Relaxed surfaces of DyIn3O6 (Pcca)

Miller indices refer to the conventional cell with roughly a = 10.3 Å, b = 10.3 Å, c = 10.3 Å. A slab's termination, or an adsorbate's site, needn't be the most stable one. Unless it was free, the lattice is the bulk crystal's, which may come from another functional.

A (111) slab (16 Dy, 48 In and 96 O atoms), relaxed in r2SCAN:
160
Lattice="14.5204 0 0 7.2665 12.5929 0 0 0 26.4584" pbc="T T F"
O 20.067 11.587 7.672
O 14.587 2.011 7.809
O 9.055 11.539 7.759
O 7.149 8.465 7.975
O 3.659 1.845 8.141
O 6.944 2.155 8.199
O 11.09 2.363 8.181
O 9.23 5.135 8.196
O 5.493 5.302 8.162
O 18.304 8.238 8.242
O 12.595 5.099 8.296
O 12.624 11.759 8.32
Dy 9.043 2.956 8.526
Dy 7.437 6.406 8.476
In 7.304 12.56 8.52
Dy 11.232 0.169 8.595
In 5.156 3.228 8.617
In 8.817 9.659 8.683
Dy 19.986 9.684 8.73
In 1.805 2.727 8.779
In 7.094 0.124 8.909
In 13.003 3.024 8.853
In 10.937 6.249 8.86
In 3.684 6.261 8.868
In 10.647 12.438 8.892
In 14.191 6.122 9.146
In 16.631 9.182 9.139
In 12.736 9.833 9.15
O 16.061 7.04 9.216
O 12.631 7.735 9.176
O 14.881 10.384 9.222
O 9.091 0.717 9.329
O 9.364 7.658 9.333
O 3.236 4.238 9.422
O 14.883 4.102 9.612
O 18.03 10.783 9.579
O 10.666 10.281 9.66
O 12.888 0.863 9.766
O 7.282 10.677 9.77
O 1.668 0.892 9.864
O 7.141 6.178 10.635
O 5.582 3.19 10.722
O 8.895 3.28 10.667
O 6.915 0.078 11.049
O 11.071 6.043 11.009
O 3.837 6.503 11.006
O 5.254 9.091 11.041
O 12.598 3.436 11.06
O 4.003 0.033 11.165
O 14.229 6.358 11.287
O 16.415 9.103 11.288
O 12.936 9.683 11.298
In 8.791 1.152 11.521
Dy 9.082 7.12 11.516
In 3.863 4.339 11.559
In 16.303 6.997 11.597
In 12.495 7.567 11.605
In 14.823 10.619 11.578
In 14.542 4.146 11.736
In 7.221 4.215 11.732
In 18.164 10.419 11.724
In 10.931 10.592 11.798
In 2.115 0.899 11.933
Dy 12.748 1.304 11.888
Dy 10.65 4.021 11.895
In 5.663 7.22 11.934
Dy 6.98 10.367 11.902
In 5.429 1.36 11.988
O 14.843 2.035 12.233
O 8.954 11.357 12.26
O 19.777 11.727 12.273
O 16.507 11.77 12.313
O 16.488 4.954 12.372
O 10.624 8.501 12.379
O 10.584 1.802 12.459
O 3.594 2.479 12.557
O 7.558 8.289 12.581
O 7.3 2.264 12.766
O 5.551 5.163 12.761
O 8.877 5.238 12.752
O 12.91 7.355 13.706
O 16.236 7.43 13.698
O 14.487 10.329 13.693
O 14.229 4.304 13.878
O 18.193 10.114 13.902
O 11.203 10.791 14
O 5.28 0.823 14.145
O 11.163 4.092 14.079
O 5.299 7.639 14.086
O 2.01 0.866 14.185
O 12.833 1.236 14.198
O 6.944 10.558 14.225
In 16.123 5.373 14.525
In 16.358 11.233 14.47
In 19.672 11.693 14.525
Dy 14.806 2.226 14.556
Dy 11.137 8.572 14.563
Dy 9.039 11.289 14.571
In 10.855 2.001 14.66
In 3.623 2.174 14.734
In 7.245 8.446 14.722
In 14.566 8.378 14.727
In 6.964 1.974 14.881
In 9.292 5.026 14.853
Dy 12.705 5.473 14.943
In 5.483 5.596 14.861
In 17.924 8.254 14.9
In 12.996 11.441 14.937
O 8.851 2.91 15.16
O 5.372 3.49 15.171
O 7.558 6.234 15.172
O 17.784 12.56 15.293
O 16.533 3.502 15.417
O 10.716 6.55 15.449
O 9.189 9.157 15.398
O 14.872 12.515 15.409
O 17.95 6.09 15.452
O 16.205 9.403 15.736
O 14.646 6.415 15.823
O 12.892 9.313 15.792
O 20.119 11.701 16.594
O 14.505 1.916 16.688
O 8.899 11.73 16.692
O 11.121 2.312 16.798
O 6.904 8.491 16.846
O 3.757 1.81 16.88
O 18.551 8.354 17.037
O 12.423 4.935 17.126
O 12.696 11.876 17.13
O 6.906 2.209 17.236
O 5.726 5.553 17.242
In 9.051 2.76 17.309
In 5.156 3.411 17.319
O 9.156 4.858 17.282
In 7.596 6.471 17.312
In 14.693 12.469 17.549
In 11.139 0.155 17.566
In 10.85 6.344 17.598
In 18.103 6.332 17.59
In 8.784 9.569 17.606
Dy 1.801 2.909 17.729
In 19.982 9.866 17.68
In 12.97 2.934 17.775
In 16.631 9.365 17.842
In 14.483 0.033 17.938
Dy 12.744 9.637 17.933
Dy 10.555 12.424 17.864
Dy 14.349 6.187 17.983
O 9.163 0.834 18.138
O 3.483 4.355 18.217
O 9.192 7.494 18.163
O 16.294 7.291 18.297
O 12.557 7.457 18.262
O 10.697 10.23 18.277
O 14.843 10.438 18.259
O 18.128 10.748 18.317
O 14.638 4.128 18.484
O 7.2 10.582 18.649
O 12.732 1.053 18.7
O 1.72 1.006 18.787

A (111) slab (16 Dy, 48 In and 96 O atoms), relaxed in r2SCAN:
160
Lattice="14.5204 0 0 7.2665 12.5929 0 0 0 26.2697" pbc="T T F"
O 14.464 1.968 7.7
O 8.922 11.506 7.729
O 19.985 11.599 7.725
O 11.009 2.181 8.012
O 3.832 1.931 8.054
O 7.135 2.209 8.082
O 9.084 5.023 8.123
O 5.671 5.402 8.129
O 7.035 8.445 8.1
O 12.734 11.796 8.141
O 12.443 4.861 8.208
O 18.479 8.386 8.217
Dy 1.801 2.782 8.544
In 9.109 2.903 8.489
In 5.325 3.312 8.475
In 7.499 6.431 8.533
In 21.737 12.568 8.499
In 7.195 0.131 8.708
In 11.202 0.15 8.657
In 8.728 9.615 8.686
Dy 10.679 12.432 8.732
In 12.886 2.909 8.794
In 10.841 6.081 8.751
In 3.854 6.398 8.798
O 12.491 7.53 8.768
In 20 9.757 8.835
Dy 14.175 6.077 8.896
Dy 12.743 9.685 8.872
In 16.745 9.246 9.037
O 14.935 10.285 9.038
O 16.165 7.121 9.058
O 3.317 4.4 9.227
O 9.169 0.663 9.271
O 9.327 7.567 9.283
O 10.657 10.173 9.461
O 14.86 4.093 9.57
O 18.107 10.841 9.58
O 12.845 0.937 9.798
O 1.68 1.015 9.752
O 7.253 10.707 9.801
O 5.661 3.144 10.577
O 9.022 3.249 10.598
O 7.238 6.128 10.63
O 6.982 0.063 10.83
O 10.977 5.948 10.911
O 3.922 6.591 10.959
O 11.201 12.461 10.999
O 12.543 3.408 11.07
O 14.143 6.376 11.065
O 5.322 9.175 11.092
O 12.89 9.51 11.058
O 16.55 9.203 11.222
In 8.878 1.183 11.431
Dy 3.89 4.332 11.427
In 9.091 7.043 11.433
Dy 14.828 10.603 11.428
Dy 16.295 7.031 11.45
In 12.398 7.452 11.536
In 7.311 4.165 11.614
In 10.864 10.442 11.627
In 14.473 4.134 11.677
In 18.248 10.523 11.712
In 2.022 0.814 11.826
Dy 5.42 1.269 11.823
In 12.726 1.345 11.869
In 10.677 4.014 11.853
In 5.767 7.234 11.859
In 7 10.364 11.869
O 14.797 2.036 12.196
O 8.924 11.261 12.172
O 19.889 11.83 12.224
O 16.42 4.929 12.282
O 10.568 8.374 12.262
O 16.549 11.852 12.285
O 3.499 2.372 12.392
O 7.647 8.258 12.436
O 10.623 1.886 12.47
O 7.39 2.228 12.681
O 5.635 5.097 12.656
O 8.955 5.191 12.66
O 12.845 7.366 13.61
O 16.164 7.46 13.614
O 14.41 10.329 13.588
O 14.153 4.299 13.834
O 11.177 10.671 13.8
O 18.301 10.185 13.878
O 1.91 0.727 14.046
O 5.251 0.705 13.985
O 11.232 4.183 14.008
O 5.38 7.628 13.987
O 12.876 1.296 14.098
O 7.003 10.521 14.074
In 14.8 2.193 14.401
In 16.032 5.323 14.411
In 11.122 8.543 14.416
In 9.074 11.213 14.401
Dy 16.379 11.288 14.447
In 19.777 11.743 14.444
In 3.551 2.034 14.558
In 10.936 2.115 14.643
In 7.326 8.423 14.592
In 9.402 5.105 14.733
In 14.489 8.393 14.655
Dy 6.971 1.954 14.842
Dy 5.504 5.526 14.82
In 12.709 5.515 14.837
Dy 17.91 8.225 14.843
In 12.921 11.375 14.838
O 5.25 3.354 15.048
O 8.909 3.047 15.212
O 1.957 3.382 15.177
O 7.657 6.181 15.205
O 9.256 9.149 15.2
O 10.599 0.096 15.271
O 17.878 5.966 15.31
O 10.822 6.609 15.359
O 14.818 12.494 15.44
O 14.561 6.429 15.64
O 12.778 9.308 15.672
O 16.139 9.413 15.693
O 14.547 1.85 16.469
O 20.12 11.542 16.518
O 8.954 11.62 16.472
O 3.692 1.716 16.689
O 6.94 8.464 16.7
O 11.143 2.384 16.809
O 12.473 4.99 16.986
O 18.483 8.157 17.042
O 12.631 11.894 16.999
O 6.865 2.272 17.232
In 5.055 3.311 17.233
O 5.634 5.436 17.212
In 1.799 2.8 17.434
Dy 9.057 2.872 17.398
Dy 7.625 6.48 17.373
Dy 11.12 0.125 17.538
O 9.309 5.027 17.502
In 17.945 6.159 17.472
In 10.958 6.476 17.519
In 8.913 9.648 17.476
In 13.072 2.942 17.584
In 10.598 12.407 17.613
In 14.605 12.427 17.561
In 14.3 6.126 17.737
Dy 19.999 9.775 17.726
In 16.474 9.245 17.795
In 12.691 9.654 17.781
In 7.329 12.583 17.77
O 9.066 0.761 18.129
O 3.321 4.171 18.053
O 16.128 7.155 18.141
O 12.715 7.534 18.147
O 9.357 7.696 18.062
O 14.764 4.112 18.169
O 14.664 10.349 18.188
O 17.968 10.626 18.216
O 10.79 10.376 18.258
O 1.814 0.958 18.545
O 12.878 1.051 18.541
O 7.336 10.59 18.57
